Relaxed structures from a DFT study of a free-standing (001) film of 6 cation layers cut from polar orthorhombic (Pca21) HfO2; polar axis c, 1×2 cell, with 1 × (O²⁻ added on the positive face and O²⁻ taken off on the negative face) per 52 Å² cell

They can include metastable forms, forms that only their symmetry keeps from distorting, and reference structures, such as a clean host or a free molecule. Many lattices were held, and may come from another functional. Learned potentials proposed many of the starting structures, and made any amorphous part.

A film (24 Hf and 48 O atoms), relaxed in r2SCAN+rVV10:
72
Lattice="5.0147 0 0 0 10.4495 0 0 0 29.2" pbc="T T F"
O 2.978 1.301 7.012
O 2.656 8.684 7.015
O 4.856 6.323 7.531
O 0.433 3.399 7.691
Hf 1.965 10.261 7.931
O 0.121 9.588 8.165
Hf 3.801 2.471 8.328
Hf 3.967 7.944 8.259
Hf 1.101 5.135 8.399
O 2.765 3.983 9.229
O 2.391 6.608 9.286
O 2.373 1.303 9.494
O 2.801 9.24 9.56
O 4.736 1.88 10.055
O 0.376 4.618 10.169
O 4.718 7.275 10.2
Hf 1.434 2.759 10.707
Hf 3.623 5.534 10.712
Hf 1.429 8.124 10.81
Hf 3.732 0.207 10.897
O 0.588 9.937 10.98
O 2.719 4.02 11.868
O 2.278 6.6 11.931
O 2.334 1.422 12.012
O 2.868 9.154 12.07
O 0.381 3.262 12.525
O 4.569 5.884 12.606
O 4.515 0.708 12.855
O 0.518 8.33 12.892
Hf 1.305 5.058 13.201
Hf 1.276 10.247 13.203
Hf 3.671 2.513 13.311
Hf 3.678 7.665 13.335
O 2.176 1.277 14.545
O 2.634 3.892 14.466
O 2.264 6.458 14.483
O 2.677 9.109 14.528
O 0.299 4.559 15.011
O 0.306 9.795 15.086
O 4.527 2.036 15.173
O 4.525 7.198 15.28
Hf 3.608 0.21 15.718
Hf 1.28 8.08 15.74
Hf 1.301 2.808 15.796
Hf 3.619 5.37 15.768
O 2.639 4.029 16.965
O 2.202 6.605 16.987
O 2.636 9.264 17.03
O 2.277 1.416 17.208
O 4.663 0.625 17.438
O 0.28 3.436 17.528
O 0.375 8.579 17.672
O 4.601 5.962 17.759
Hf 3.595 7.731 18.09
Hf 3.783 2.361 18.324
Hf 1.364 5.081 18.292
Hf 1.248 10.345 18.416
O 2.726 3.862 19.393
O 0.367 1.594 19.496
O 2.409 6.537 19.573
O 3.319 9.111 19.56
O 2.881 1.389 20.063
O 0.377 4.472 20.232
O 0.831 9.538 20.362
Hf 3.594 5.197 20.82
Hf 1.519 2.789 20.908
Hf 4.407 0.391 21.058
Hf 2.436 8.337 21.127
O 3.666 6.908 21.793
O 2.719 3.946 22
O 0.396 1.691 22.104
O 3.224 9.726 22.188

A film (24 Hf and 48 O atoms), relaxed in r2SCAN+rVV10:
72
Lattice="5.0147 0 0 0 10.4495 0 0 0 29.2" pbc="T T F"
O 3.008 1.325 7.012
O 2.682 8.711 7.012
O 4.877 6.347 7.528
O 0.458 3.422 7.697
Hf 1.99 10.286 7.929
O 0.148 9.607 8.165
Hf 3.822 2.498 8.329
Hf 3.989 7.968 8.258
Hf 1.121 5.162 8.401
O 2.786 4.011 9.23
O 2.411 6.635 9.284
O 2.391 1.33 9.492
O 2.822 9.267 9.558
O 4.754 1.906 10.056
O 0.396 4.645 10.171
O 4.738 7.299 10.199
Hf 1.452 2.786 10.706
Hf 3.641 5.56 10.713
Hf 1.448 8.151 10.808
Hf 3.749 0.234 10.898
O 0.606 9.964 10.98
O 2.736 4.046 11.869
O 2.294 6.626 11.93
O 2.35 1.448 12.012
O 2.884 9.18 12.07
O 0.397 3.288 12.525
O 4.585 5.911 12.607
O 4.531 0.734 12.856
O 0.533 8.356 12.892
Hf 1.321 5.084 13.201
Hf 1.291 10.273 13.203
Hf 3.686 2.54 13.311
Hf 3.694 7.691 13.336
O 2.19 1.303 14.545
O 2.648 3.918 14.467
O 2.278 6.484 14.483
O 2.691 9.135 14.529
O 0.313 4.585 15.01
O 0.32 9.822 15.086
O 4.541 2.062 15.174
O 4.539 7.225 15.28
Hf 3.622 0.236 15.718
Hf 1.293 8.106 15.74
Hf 1.314 2.835 15.796
Hf 3.632 5.396 15.769
O 2.651 4.056 16.967
O 2.213 6.631 16.987
O 2.648 9.29 17.03
O 2.287 1.443 17.208
O 4.673 0.651 17.439
O 0.291 3.463 17.528
O 0.387 8.605 17.673
O 4.612 5.989 17.76
Hf 3.606 7.758 18.091
Hf 3.792 2.388 18.324
Hf 1.374 5.107 18.293
Hf 1.259 10.372 18.418
O 2.734 3.887 19.395
O 0.373 1.62 19.497
O 2.419 6.562 19.574
O 3.326 9.137 19.561
O 2.887 1.412 20.061
O 0.384 4.498 20.234
O 0.838 9.562 20.362
Hf 3.601 5.221 20.822
Hf 1.526 2.814 20.91
Hf 4.413 0.416 21.058
Hf 2.442 8.362 21.128
O 3.669 6.933 21.797
O 2.726 3.969 22.002
O 0.402 1.715 22.105
O 3.23 9.752 22.188

A film (24 Hf and 48 O atoms), relaxed in r2SCAN+rVV10:
72
Lattice="5.0147 0 0 0 10.4495 0 0 0 29" pbc="T T F"
O 2.996 1.307 6.991
O 2.668 8.69 6.992
O 4.852 6.319 7.522
O 0.445 3.402 7.682
Hf 1.975 10.268 7.907
O 0.133 9.587 8.141
Hf 3.973 7.95 8.242
Hf 3.806 2.48 8.311
Hf 1.106 5.141 8.388
O 2.771 3.991 9.223
O 2.394 6.617 9.268
O 2.376 1.314 9.468
O 2.809 9.249 9.535
O 4.74 1.894 10.04
O 0.382 4.622 10.158
O 4.72 7.279 10.19
Hf 1.439 2.766 10.694
Hf 3.626 5.536 10.697
Hf 1.437 8.132 10.79
Hf 3.74 0.214 10.873
O 0.594 9.944 10.949
O 2.725 4.024 11.87
O 2.281 6.6 11.912
O 2.345 1.427 11.979
O 2.874 9.165 12.043
O 0.393 3.267 12.539
O 4.582 5.878 12.587
O 4.531 0.721 12.83
O 0.532 8.347 12.872
Hf 1.312 5.061 13.206
Hf 1.286 10.259 13.182
Hf 3.665 2.511 13.298
Hf 3.694 7.667 13.301
O 2.2 1.288 14.475
O 2.652 3.894 14.482
O 2.273 6.473 14.454
O 2.704 9.124 14.503
O 0.334 4.565 15.07
O 0.336 9.829 15.115
O 4.533 2.033 15.187
O 4.576 7.166 15.17
Hf 3.583 0.206 15.737
Hf 3.634 5.407 15.743
Hf 1.306 8.079 15.699
Hf 1.299 2.773 15.773
O 2.223 1.392 17.004
O 2.678 4.001 17.018
O 2.256 6.612 16.957
O 2.647 9.231 17.02
O 4.565 0.705 17.57
O 4.583 5.883 17.65
O 0.312 8.502 17.554
O 0.344 3.339 17.741
Hf 1.363 5.132 18.182
Hf 3.621 2.404 18.295
Hf 3.633 7.706 18.258
Hf 1.174 10.231 18.332
O 2.241 6.512 19.436
O 2.198 1.214 19.454
O 2.619 9.06 19.51
O 2.585 3.926 19.63
O 4.574 1.856 20.066
O 4.667 7.102 20.128
O 0.191 9.731 20.173
Hf 1.25 2.702 20.712
Hf 3.568 5.548 20.771
Hf 3.355 0.19 20.867
Hf 1.49 8.006 20.896
O 0.197 4.409 21.01
O 2.403 1.74 21.919
O 2.406 6.512 21.973
O 2.432 9.338 22.009

A film (24 Hf and 48 O atoms), relaxed in r2SCAN+rVV10:
72
Lattice="5.0147 0 0 0 10.4495 0 0 0 29" pbc="T T F"
O 2.685 3.467 6.997
O 3.014 6.531 6.997
O 4.869 1.095 7.526
O 0.461 8.626 7.691
Hf 1.991 5.043 7.913
Hf 3.988 2.723 8.248
O 0.151 4.358 8.155
Hf 3.821 7.704 8.318
Hf 1.119 10.366 8.396
O 2.785 9.215 9.231
O 2.408 1.392 9.273
O 2.822 4.024 9.541
O 2.39 6.537 9.473
O 4.755 7.114 10.045
O 4.734 2.053 10.195
O 0.395 9.847 10.166
Hf 3.638 0.311 10.704
Hf 1.453 7.991 10.697
Hf 1.451 2.905 10.795
Hf 3.753 5.438 10.881
O 0.608 4.717 10.966
O 2.291 1.374 11.918
O 2.737 9.247 11.878
O 2.889 3.935 12.047
O 2.36 6.652 11.981
O 0.406 8.488 12.539
O 4.591 0.656 12.589
O 4.54 5.945 12.844
O 0.544 3.117 12.889
Hf 1.298 5.032 13.188
Hf 1.313 10.283 13.212
Hf 3.704 2.439 13.31
Hf 3.676 7.739 13.304
O 2.278 1.245 14.459
O 2.715 3.899 14.501
O 2.214 6.515 14.471
O 2.657 9.122 14.491
O 0.356 4.604 15.122
O 0.32 9.791 15.059
O 4.569 1.946 15.201
O 4.543 7.261 15.195
Hf 1.319 2.834 15.697
Hf 3.605 5.433 15.721
Hf 3.614 0.178 15.773
Hf 1.314 8.014 15.77
O 2.244 1.388 16.972
O 2.674 4.009 17
O 2.246 6.611 16.997
O 2.673 9.229 17.047
O 0.352 3.289 17.562
O 4.585 5.914 17.581
O 4.579 0.659 17.676
O 0.374 8.534 17.684
Hf 3.645 2.502 18.197
Hf 1.216 5.015 18.303
Hf 3.66 7.648 18.256
Hf 1.299 10.31 18.312
O 2.321 1.321 19.422
O 2.259 6.451 19.436
O 2.683 3.865 19.492
O 2.76 9.117 19.609
O 4.731 1.973 20.125
O 4.631 7.109 20.083
O 0.281 4.554 20.198
O 0.421 9.778 20.322
Hf 3.657 0.373 20.636
Hf 1.359 7.897 20.613
Hf 3.445 5.413 20.844
Hf 1.574 2.798 20.886
O 2.49 1.242 21.925
O 2.46 6.988 21.899
O 2.545 4.106 22.003

A film (24 Hf and 48 O atoms), relaxed in r2SCAN+rVV10:
72
Lattice="5.0147 0 0 0 10.4495 0 0 0 29.1" pbc="T T F"
O 2.366 9.672 6.994
O 2.225 6.463 7.14
O 4.933 4.289 7.613
O 4.816 1.306 7.782
Hf 3.157 8.106 7.845
O 0.039 8.569 7.862
Hf 1.024 10.292 8.276
Hf 1.185 5.527 8.494
Hf 4.066 2.863 8.693
O 2.314 1.49 9.422
O 2.523 4.173 9.402
O 2.569 9.273 9.513
O 2.614 6.827 9.614
O 0.113 6.71 9.928
O 0.096 4.21 10.126
O 0.256 9.743 10.29
O 4.642 1.895 10.463
Hf 3.546 0.196 10.779
Hf 1.426 2.802 10.832
Hf 3.672 5.522 10.797
Hf 1.365 8.067 10.805
O 2.749 3.969 12.004
O 2.238 1.321 12.064
O 2.291 6.579 12.085
O 2.734 9.177 12.078
O 4.653 5.923 12.641
O 0.385 8.474 12.709
O 4.565 0.614 12.805
O 0.438 3.272 12.773
Hf 3.7 2.416 13.311
Hf 1.356 5.053 13.334
Hf 3.664 7.672 13.364
Hf 1.305 10.258 13.35
O 2.282 1.248 14.573
O 2.749 3.865 14.558
O 2.301 6.471 14.598
O 2.709 9.079 14.622
O 4.614 1.953 15.232
O 0.394 4.577 15.19
O 4.64 7.178 15.215
O 0.385 9.776 15.256
Hf 3.653 0.181 15.842
Hf 1.36 2.796 15.798
Hf 3.662 5.399 15.845
Hf 1.357 8 15.882
O 2.298 1.377 17.078
O 2.713 3.987 17.096
O 2.307 6.599 17.105
O 2.736 9.223 17.161
O 0.386 3.283 17.649
O 4.643 5.908 17.676
O 4.637 0.659 17.759
O 0.43 8.504 17.803
Hf 3.693 2.48 18.303
Hf 1.263 4.998 18.41
Hf 3.703 7.643 18.369
Hf 1.346 10.294 18.401
O 2.364 1.301 19.524
O 2.302 6.435 19.542
O 2.727 3.848 19.593
O 2.804 9.101 19.721
O 4.773 1.955 20.224
O 4.672 7.09 20.195
O 0.322 4.535 20.294
O 0.461 9.762 20.425
Hf 3.699 0.354 20.742
Hf 1.399 7.883 20.718
Hf 1.617 2.779 20.987
Hf 3.485 5.399 20.95
O 2.533 1.228 22.03
O 2.5 6.971 22.003
O 2.583 4.09 22.106

A film (24 Hf and 48 O atoms), relaxed in r2SCAN+rVV10:
72
Lattice="5.0147 0 0 0 10.4495 0 0 0 29.1" pbc="T T F"
O 2.669 3.474 7.022
O 2.996 6.542 7.017
O 4.861 1.108 7.547
O 0.447 8.639 7.697
Hf 1.979 5.053 7.937
O 0.133 4.381 8.16
Hf 3.98 2.738 8.267
Hf 3.813 7.713 8.334
Hf 1.114 10.375 8.407
O 2.403 1.399 9.288
O 2.776 9.221 9.251
O 2.384 6.548 9.495
O 2.816 4.031 9.565
O 4.749 7.131 10.064
O 4.728 2.067 10.215
O 0.388 9.854 10.175
Hf 3.634 0.319 10.714
Hf 1.446 8.003 10.72
Hf 1.445 2.918 10.819
Hf 3.751 5.45 10.897
O 0.601 4.726 10.963
O 2.295 1.384 11.933
O 2.73 9.264 11.902
O 2.352 6.664 12.002
O 2.883 3.96 12.084
O 4.604 0.662 12.59
O 0.404 8.507 12.574
O 4.551 5.965 12.838
O 0.556 3.135 12.896
Hf 1.297 5.051 13.214
Hf 1.32 10.296 13.24
Hf 3.712 2.443 13.311
Hf 3.667 7.748 13.318
O 2.308 1.246 14.462
O 2.224 6.52 14.497
O 2.662 9.123 14.529
O 2.75 3.896 14.581
O 4.625 1.909 15.123
O 0.369 4.629 15.122
O 0.35 9.802 15.142
O 4.554 7.259 15.178
Hf 1.313 2.829 15.699
Hf 3.635 0.22 15.798
Hf 3.616 5.441 15.766
Hf 1.296 8.007 15.794
O 2.258 1.409 16.957
O 2.259 6.639 16.996
O 2.682 9.228 17.087
O 2.676 4.045 17.225
O 0.294 3.261 17.413
O 4.627 6.031 17.528
O 4.576 0.764 17.688
O 0.302 8.595 17.839
Hf 1.338 10.406 18.174
Hf 1.142 4.994 18.32
Hf 3.559 7.62 18.312
Hf 3.696 2.58 18.439
O 2.216 1.268 19.437
O 2.153 6.467 19.439
O 4.689 4.177 19.549
O 2.433 9.148 19.773
O 2.223 3.943 20.063
O 4.567 6.871 20.119
O 4.563 1.682 20.243
Hf 1.159 7.846 20.786
Hf 3.279 0.317 20.922
Hf 3.481 5.362 20.961
Hf 0.859 2.893 21.125
O 4.909 9.453 21.192
O 2.108 1.524 22.012
O 2.236 6.684 21.963
O 4.711 4.198 22.083
